Relaxed point defects in SbITe6Mg8 (Pmn21)

Each is one defect in a periodic cell, named by the atoms that it adds and removes. Nearby atoms may have rearranged, and its site needn't be the most stable one. Unless it was free, the lattice is the bulk crystal's, which may come from another functional.

Mg in place of one Sb atom (I4Mg33Sb3Te24, charge -3), loosely relaxed in r2SCAN+rVV10:
64
Lattice="-9.1164 0 7.4589 -9.1164 0 -7.4589 0 -15.9562 0" pbc="T T T"
Mg -8.903 -14.05 -5.184
Mg -11.46 -2.596 -4.789
Mg -6.861 -10.581 -4.733
Mg -9.129 -6.651 -4.703
Mg -11.474 -10.612 -4.65
Mg -6.574 -2.668 -4.631
Te -11.396 -5.293 -3.808
Te -6.844 -5.34 -3.754
Te -11.396 -13.182 -3.684
Te -9.158 -9.267 -3.743
Te -4.605 -9.226 -3.749
Sb -13.573 -1.228 -3.732
Sb -4.483 -1.22 -3.666
Te -6.753 -13.102 -3.569
I -9.013 -1.551 -3.581
Mg -1.674 -13.149 -1.011
Mg -11.39 -5.356 -1.007
Mg -6.813 -5.308 -0.956
Mg -13.578 -1.466 -1.01
Mg -11.369 -13.274 -0.918
Mg -13.83 -9.385 -0.903
Mg -9.178 -9.301 -0.944
Mg -4.665 -9.318 -0.948
Mg -15.911 -5.399 -0.943
Mg -2.267 -5.395 -0.915
Mg -4.284 -1.388 -0.94
Mg -7.242 -13.25 -0.844
Mg -9.005 -1.339 -0.715
Mg -17.175 -13.969 -0.563
Te -1.983 -2.774 -0.086
I -13.779 -14.639 0.012
Te -16.01 -10.818 -0.023
Te -11.466 -10.593 -0.023
Te -2.407 -10.544 0.013
Te -18.187 -6.735 -0.035
Te -13.63 -6.718 -0.035
Te -9.102 -6.65 -0.031
Te -4.584 -6.683 -0.012
Te -15.781 -2.835 0.04
Te -11.302 -2.775 -0.003
Te -6.663 -2.702 -0.018
Sb -9.309 -14.725 0.084
I -4.868 -14.554 0.059
Te -6.933 -10.599 0.062
Mg -1.439 -15.493 0.55
Mg -9.12 -14.383 2.787
Mg -11.443 -10.56 2.766
Mg -9.118 -6.676 2.781
Mg -4.571 -6.658 2.791
Mg -13.663 -6.618 2.767
Mg -11.553 -2.684 2.774
Mg -6.539 -2.686 2.767
Mg -13.715 -14.595 2.925
Mg -6.895 -10.71 2.877
Mg -4.598 -14.545 2.978
I -9.039 -1.46 3.566
Te -11.478 -13.142 3.668
Te -4.635 -9.268 3.74
Te -11.373 -5.335 3.717
Te -6.854 -5.326 3.708
Te -9.154 -9.281 3.76
Te -6.871 -13.253 3.932
Mg -9.118 -9.417 6.599
Mg -8.535 -0.874 6.615

Mg in place of one Sb atom (I4Mg33Sb3Te24, charge +2, atomic moments summing to 0.3 μB), relaxed in r2SCAN+rVV10:
64
Lattice="-9.1164 0 7.4589 -9.1164 0 -7.4589 0 -15.9562 0" pbc="T T T"
Mg -9.107 -12.466 -5.937
Mg -11.653 -2.791 -4.776
Mg -6.59 -2.783 -4.781
Mg -11.521 -10.484 -4.683
Mg -6.702 -10.473 -4.673
Mg -9.119 -6.692 -4.719
Te -11.326 -13.26 -3.946
Te -6.896 -13.246 -3.934
Te -9.115 -9.384 -3.8
Te -11.388 -5.387 -3.775
Te -6.851 -5.382 -3.779
I -9.12 -1.53 -3.748
Sb -13.635 -1.271 -3.742
Sb -4.605 -1.267 -3.744
Mg -9.108 -14.745 -3.052
Mg -1.57 -13.628 -0.991
Mg -16.619 -13.533 -0.961
Mg -11.355 -13.22 -1.037
Mg -6.868 -13.222 -1.029
Mg -9.116 -9.374 -0.96
Mg -11.412 -5.424 -0.974
Mg -6.825 -5.433 -0.977
Mg -2.236 -5.284 -0.951
Mg -13.705 -1.567 -1.048
Mg -4.547 -1.567 -1.048
Mg -13.739 -9.288 -0.921
Mg -4.477 -9.317 -0.908
Mg -16.013 -5.265 -0.949
Mg -9.119 -1.509 -0.739
Sb -9.113 -14.714 -0.262
I -13.838 -14.593 -0.104
I -4.402 -14.604 -0.095
Te -9.12 -6.743 -0.06
Te -16.119 -2.56 -0.076
Te -2.152 -2.593 -0.072
Te -2.195 -10.856 -0.03
Te -16.01 -10.799 -0.021
Te -11.453 -10.654 -0.044
Te -6.781 -10.658 -0.036
Te -13.741 -6.654 -0.019
Te -4.499 -6.677 -0.019
Te -11.43 -2.795 -0.004
Te -6.815 -2.803 -0.004
Mg -9.12 -14.531 2.526
Mg -9.117 -6.667 2.741
Mg -11.337 -10.67 2.77
Mg -6.895 -10.677 2.778
Mg -13.639 -6.641 2.785
Mg -4.598 -6.644 2.783
Mg -11.641 -2.737 2.776
Mg -6.598 -2.74 2.774
Mg -13.634 -14.687 2.855
Mg -4.6 -14.693 2.859
I -9.117 -1.332 3.561
Te -11.338 -13.319 3.703
Te -6.899 -13.33 3.72
Te -13.558 -9.291 3.747
Te -9.116 -9.303 3.7
Te -4.665 -9.297 3.735
Te -11.359 -5.336 3.716
Te -6.875 -5.337 3.718
Mg -9.118 -9.313 6.492
Mg -9.161 -0.887 6.546
Te -9.12 -6.697 7.418

Mg in place of one Sb atom (I4Mg33Sb3Te24, charge +4, atomic moments summing to 0.3 μB), relaxed in r2SCAN+rVV10:
64
Lattice="-9.1164 0 7.4589 -9.1164 0 -7.4589 0 -15.9562 0" pbc="T T T"
Mg -6.528 -2.72 -4.937
Mg -11.541 -3.014 -4.78
Mg -9.024 -6.656 -4.716
Mg -11.382 -10.504 -4.645
Mg -6.834 -10.453 -4.536
Te -11.502 -13.269 -3.9
I -9.08 -1.35 -3.929
Te -6.892 -13.151 -3.82
Te -11.38 -5.498 -3.751
Te -6.804 -5.255 -3.803
Te -9.14 -9.226 -3.658
Te -4.505 -9.207 -3.656
Te -13.715 -9.333 -3.626
Mg -9.141 -14.53 -3.059
Mg -4.508 -1.713 -1.303
Mg -13.623 -1.531 -1.281
Mg -15.628 -12.762 -1.139
Mg -11.41 -13.193 -1.011
Mg -7.049 -13.02 -1.013
Mg -11.274 -5.361 -0.964
Mg -6.86 -5.385 -1.015
Mg -9.155 -9.266 -0.857
Mg -4.495 -9.296 -0.881
Mg -13.63 -9.21 -0.832
Mg -15.625 -5.273 -0.75
Mg -9.067 -1.379 -0.842
Mg -2.266 -13.312 -0.739
Mg -2.435 -5.333 -0.681
Te -16.023 -2.547 -0.252
Sb -9.18 -14.643 -0.226
Te -11.367 -2.707 -0.175
I -13.804 -14.587 -0.052
I -4.785 -14.625 -0.057
Te -6.79 -2.745 -0.146
Te -2.069 -2.515 -0.09
Te -2.211 -10.64 0.036
Te -6.816 -10.521 0.038
Te -11.427 -10.659 0.056
Te -15.985 -10.416 0.108
Te -4.652 -6.677 0.113
Te -9.068 -6.642 0.063
Te -13.461 -6.629 0.171
Mg -2.251 -15.912 1.606
Mg -9.345 -14.507 2.56
Mg -11.507 -2.625 2.592
Mg -6.49 -2.636 2.581
Mg -6.898 -10.511 2.807
Mg -9.071 -6.583 2.834
Mg -11.396 -10.59 2.871
Mg -4.655 -6.706 2.91
Mg -4.848 -14.48 2.958
Mg -13.551 -6.554 2.97
Mg -13.698 -14.549 3.095
Sb -4.302 -1.156 3.427
I -8.995 -1.346 3.534
Sb -13.621 -1.23 3.513
Te -7.116 -13.198 3.714
Te -9.145 -9.196 3.741
Te -11.397 -13.231 3.904
Te -11.203 -5.097 3.939
Te -6.869 -5.134 3.858
Mg -9.048 -3.587 5.622
Mg -9.146 -9.154 6.505
Te -9.036 -6.442 7.389

Mg in place of one Sb atom (I4Mg33Sb3Te24, charge -2, atomic moments summing to 0.2 μB), relaxed in r2SCAN+rVV10:
64
Lattice="-9.1164 0 7.4589 -9.1164 0 -7.4589 0 -15.9562 0" pbc="T T T"
Mg -9.257 -14.344 -5.045
Mg -6.93 -10.641 -4.745
Mg -9.132 -6.646 -4.67
Mg -11.481 -2.609 -4.738
Mg -11.511 -10.548 -4.618
Mg -6.526 -2.721 -4.565
Te -6.94 -13.251 -3.757
Te -4.668 -9.285 -3.752
Te -11.399 -5.29 -3.767
Te -11.502 -13.128 -3.657
Te -9.173 -9.271 -3.729
Te -6.844 -5.367 -3.703
Sb -13.583 -1.221 -3.692
I -8.996 -1.523 -3.603
Mg -1.72 -12.951 -1.054
Mg -7.148 -13.283 -0.971
Mg -4.688 -9.245 -0.952
Mg -11.386 -5.407 -0.966
Mg -13.466 -1.499 -0.977
Mg -11.329 -13.288 -0.891
Mg -13.845 -9.436 -0.909
Mg -9.175 -9.337 -0.93
Mg -15.882 -5.435 -0.942
Mg -6.823 -5.328 -0.907
Mg -2.236 -5.255 -0.895
Mg -4.368 -1.462 -0.944
Mg -17.166 -13.788 -0.776
Mg -17.215 -0.786 -0.787
Mg -8.992 -1.349 -0.724
I -13.733 -14.667 0.007
Sb -9.218 -14.719 0.021
I -4.716 -14.559 0.031
Te -16.073 -10.855 -0.047
Te -11.478 -10.619 -0.02
Te -6.904 -10.647 0.015
Te -2.42 -10.451 0.041
Te -13.632 -6.779 -0.003
Te -18.197 -6.668 -0.007
Te -9.096 -6.695 -0.001
Te -4.533 -6.613 0.004
Te -11.23 -2.819 0.033
Te -6.69 -2.719 0.034
Te -1.952 -2.591 -0.036
Te -15.647 -2.894 0.106
Mg -1.291 -15.492 0.19
Mg -9.169 -14.398 2.723
Mg -6.93 -10.693 2.836
Mg -11.478 -10.561 2.765
Mg -13.676 -6.656 2.801
Mg -9.132 -6.67 2.806
Mg -4.581 -6.626 2.807
Mg -11.512 -2.689 2.806
Mg -6.562 -2.665 2.818
Mg -13.758 -14.621 2.909
Mg -4.636 -14.561 2.984
Te -11.526 -13.159 3.643
I -9.031 -1.397 3.637
Te -4.693 -9.246 3.744
Te -11.392 -5.337 3.748
Te -6.87 -5.31 3.726
Te -9.186 -9.286 3.756
Sb -13.572 -1.227 3.804
Te -6.924 -13.255 3.873
Mg -9.134 -9.339 6.589

Te in place of one Sb atom (I8Mg64Sb7Te49, charge +1), relaxed in r2SCAN+rVV10:
128
Lattice="9.1164 0 14.9178 -9.1164 0 14.9178 9.1164 -15.9562 0" pbc="T T T"
Mg 9.114 -14.467 2.831
Mg 6.831 -10.556 2.815
Mg 4.563 -6.623 2.812
Mg 2.517 -2.727 2.805
Te 6.811 -13.214 3.687
Te 4.549 -9.26 3.722
Te 2.254 -5.332 3.728
I 0.002 -1.342 3.68
Mg 7.038 -13.237 6.498
Mg 11.191 -13.237 6.498
Mg 4.556 -9.278 6.518
Mg 9.116 -9.316 6.55
Mg 2.277 -5.366 6.529
Mg 6.842 -5.365 6.527
Mg 4.563 -1.514 6.452
Mg 0.001 -1.325 6.691
Sb 9.115 -14.694 7.438
I 4.555 -14.582 7.443
Te 6.81 -10.626 7.441
Te 0 -6.687 7.445
Te 2.302 -10.622 7.458
Te 4.561 -6.66 7.468
Te -2.262 -2.735 7.451
Te 2.263 -2.735 7.452
Mg 9.114 -14.433 10.148
Mg 2.281 -10.577 10.248
Mg 6.835 -10.585 10.243
Mg 11.397 -10.586 10.244
Mg 0 -6.656 10.235
Mg 9.118 -6.667 10.247
Mg -2.481 -2.707 10.235
Mg 2.48 -2.709 10.236
Mg 6.618 -2.718 10.238
Mg 4.558 -6.625 10.268
Mg 4.565 -14.62 10.4
Mg 13.663 -14.622 10.399
Te 2.273 -13.224 11.205
Te 6.819 -13.209 11.18
Te 11.409 -13.211 11.18
Te 0 -9.285 11.186
Te 4.556 -9.267 11.178
Te 9.116 -9.291 11.188
Te -2.256 -5.323 11.179
Te 2.257 -5.324 11.181
Te 6.864 -5.324 11.189
I 0 -1.354 11.168
Sb -4.559 -1.24 11.187
Sb 4.558 -1.241 11.187
Mg -4.523 -1.53 13.876
Mg 4.529 -1.532 13.876
Mg 2.17 -13.188 13.957
Mg 7.066 -13.223 13.957
Mg 11.167 -13.223 13.957
Mg 16.063 -13.194 13.957
Mg 0.001 -9.287 13.973
Mg 4.569 -9.271 13.966
Mg 9.117 -9.316 13.987
Mg 13.666 -9.275 13.967
Mg -2.275 -5.358 13.971
Mg 2.276 -5.359 13.972
Mg 6.846 -5.36 13.979
Mg 11.391 -5.362 13.98
Mg 9.12 -1.397 14.105
Mg 0.002 -1.326 14.129
Te 0.003 -14.677 14.936
Sb 9.117 -14.706 14.928
I 4.538 -14.591 14.909
I 13.695 -14.593 14.91
Te -2.283 -10.617 14.926
Te 2.286 -10.612 14.928
Te 6.812 -10.616 14.912
Te 11.421 -10.616 14.914
Te -4.555 -6.654 14.926
Te 0 -6.677 14.913
Te 4.559 -6.65 14.926
Te 9.117 -6.678 14.911
Te -6.843 -2.704 14.93
Te -2.252 -2.74 14.926
Te 2.258 -2.74 14.926
Te 6.85 -2.704 14.93
Mg 9.116 -14.439 17.629
Mg 2.284 -10.555 17.735
Mg 6.839 -10.578 17.706
Mg 11.392 -10.578 17.707
Mg 0.001 -6.654 17.707
Mg 9.118 -6.671 17.702
Mg 4.556 -6.622 17.729
Mg -2.476 -2.714 17.705
Mg 2.477 -2.715 17.705
Mg 6.602 -2.726 17.723
Mg 4.591 -14.63 17.887
Mg 13.636 -14.631 17.888
Te 2.299 -13.214 18.604
Te 6.829 -13.199 18.645
Te 11.401 -13.198 18.647
Te 4.566 -9.26 18.641
Te -2.255 -5.326 18.649
Te 2.258 -5.327 18.649
Te 6.866 -5.333 18.645
I 0.002 -1.363 18.636
Te -0.001 -9.279 18.661
Te 9.116 -9.287 18.653
Sb -4.547 -1.246 18.664
Sb 4.547 -1.248 18.664
Mg 7.041 -13.235 21.425
Mg 11.192 -13.233 21.426
Mg 4.56 -9.278 21.437
Mg 2.274 -5.366 21.445
Mg 6.839 -5.365 21.446
Mg 4.555 -1.514 21.369
Mg 9.116 -9.321 21.455
Mg 0.001 -1.34 21.589
Sb 9.117 -14.708 22.354
I 4.558 -14.581 22.36
Te 2.305 -10.626 22.361
Te 6.814 -10.624 22.375
Te 0 -6.684 22.374
Te 4.556 -6.66 22.386
Te -2.259 -2.737 22.383
Te 2.26 -2.739 22.38
Mg 9.114 -14.433 25.033
Mg 6.834 -10.577 25.166
Mg 4.56 -6.627 25.185
Mg 2.499 -2.719 25.154
Te 6.837 -13.225 26.122
Te 4.559 -9.269 26.096
Te 2.256 -5.325 26.108
I 0.002 -1.328 26.122

Te in place of one I atom (I7Mg64Sb8Te49, charge -1), relaxed in r2SCAN+rVV10:
128
Lattice="9.1164 0 14.9178 -9.1164 0 14.9178 9.1164 -15.9562 0" pbc="T T T"
Mg 9.116 -14.44 2.727
Mg 6.834 -10.59 2.809
Mg 4.575 -6.624 2.817
Mg 2.494 -2.722 2.79
Te 6.816 -13.216 3.737
Te 4.549 -9.269 3.717
Te 2.253 -5.348 3.728
I 0.003 -1.374 3.726
Mg 4.592 -1.539 6.423
Mg 7.038 -13.254 6.519
Mg 11.198 -13.254 6.517
Mg 4.553 -9.288 6.511
Mg 9.118 -9.318 6.531
Mg 2.282 -5.366 6.526
Mg 6.849 -5.336 6.505
Mg 0.007 -1.339 6.692
Sb 9.119 -14.708 7.481
I 4.55 -14.59 7.455
Te 2.303 -10.637 7.454
Te 6.816 -10.624 7.452
Te 0.004 -6.698 7.452
Te 4.57 -6.664 7.462
Te -2.262 -2.744 7.477
Te 2.277 -2.744 7.471
Mg 9.117 -14.448 10.189
Mg 2.281 -10.596 10.248
Mg 0.002 -6.67 10.247
Mg 9.119 -6.668 10.233
Mg 6.637 -2.709 10.233
Mg 6.833 -10.593 10.25
Mg 11.402 -10.594 10.251
Mg 4.559 -6.63 10.262
Mg -2.479 -2.708 10.262
Mg 2.486 -2.709 10.257
Mg 4.555 -14.63 10.413
Mg 13.681 -14.63 10.41
Te 2.297 -13.21 11.209
Te 6.817 -13.211 11.193
Te 11.418 -13.213 11.193
Te 0.001 -9.294 11.2
Te 4.555 -9.267 11.178
Te 9.117 -9.291 11.192
Te -2.254 -5.338 11.193
Te 2.259 -5.339 11.192
Te 6.862 -5.336 11.186
I 0.003 -1.368 11.203
Sb -4.562 -1.251 11.211
Sb 4.566 -1.251 11.209
Mg -4.539 -1.525 13.917
Mg 4.551 -1.523 13.915
Mg 2.08 -13.244 13.99
Mg 7.057 -13.247 13.983
Mg 11.178 -13.245 13.984
Mg 0 -9.315 14.006
Mg 4.56 -9.284 13.975
Mg 9.117 -9.331 13.998
Mg 13.676 -9.284 13.976
Mg 6.841 -5.37 13.983
Mg 11.397 -5.371 13.984
Mg -2.271 -5.348 13.998
Mg 2.276 -5.348 13.997
Mg 0.006 -1.324 14.21
Mg 9.121 -1.335 14.151
Sb 0.002 -14.706 14.938
Sb 9.119 -14.682 14.948
I 4.56 -14.585 14.924
I 13.673 -14.586 14.926
Te -2.3 -10.619 14.926
Te 2.302 -10.617 14.922
Te 6.811 -10.618 14.917
Te 11.423 -10.615 14.918
Te -4.555 -6.668 14.927
Te 0.002 -6.688 14.921
Te 4.559 -6.668 14.927
Te 9.119 -6.695 14.911
Te -6.851 -2.75 14.921
Te -2.268 -2.748 14.94
Te 2.281 -2.746 14.94
Te 6.86 -2.748 14.924
Mg 9.114 -14.661 17.7
Mg 2.284 -10.591 17.724
Mg 6.838 -10.62 17.721
Mg 11.394 -10.622 17.723
Mg 9.117 -6.68 17.709
Mg 0.001 -6.635 17.73
Mg 4.545 -6.623 17.735
Mg 6.625 -2.72 17.711
Mg -2.329 -2.614 17.77
Mg 2.336 -2.614 17.77
Mg 4.583 -14.645 17.906
Mg 13.649 -14.645 17.91
Te 6.846 -13.227 18.645
Te 11.383 -13.229 18.646
Te 0.002 -9.283 18.649
Te 4.566 -9.268 18.635
Te -2.269 -5.318 18.636
Te 2.272 -5.319 18.636
Te 6.865 -5.346 18.65
Te 0.003 -1.359 18.621
Sb -4.56 -1.277 18.645
Te 2.3 -13.217 18.653
Te 9.116 -9.297 18.654
Sb 4.564 -1.276 18.651
Mg 4.539 -1.536 21.349
Mg 7.078 -13.27 21.419
Mg 11.15 -13.271 21.421
Mg 4.565 -9.288 21.429
Mg 6.84 -5.366 21.447
Mg 2.273 -5.336 21.422
Mg 0.007 -1.324 21.397
Mg 9.117 -9.338 21.456
Sb 9.114 -14.746 22.425
I 4.567 -14.593 22.37
Te 2.302 -10.625 22.371
Te 6.814 -10.638 22.373
Te 0.003 -6.688 22.363
Te 4.551 -6.666 22.381
Te -2.236 -2.732 22.393
Te 2.247 -2.732 22.396
Mg 9.116 -14.441 25.102
Mg 6.836 -10.596 25.167
Mg 4.562 -6.63 25.181
Mg 2.485 -2.711 25.154
Te 6.819 -13.21 26.13
Te 4.561 -9.267 26.097
Te 2.259 -5.339 26.107
I 0.003 -1.37 26.119
Mg 7.038 -13.245 28.91
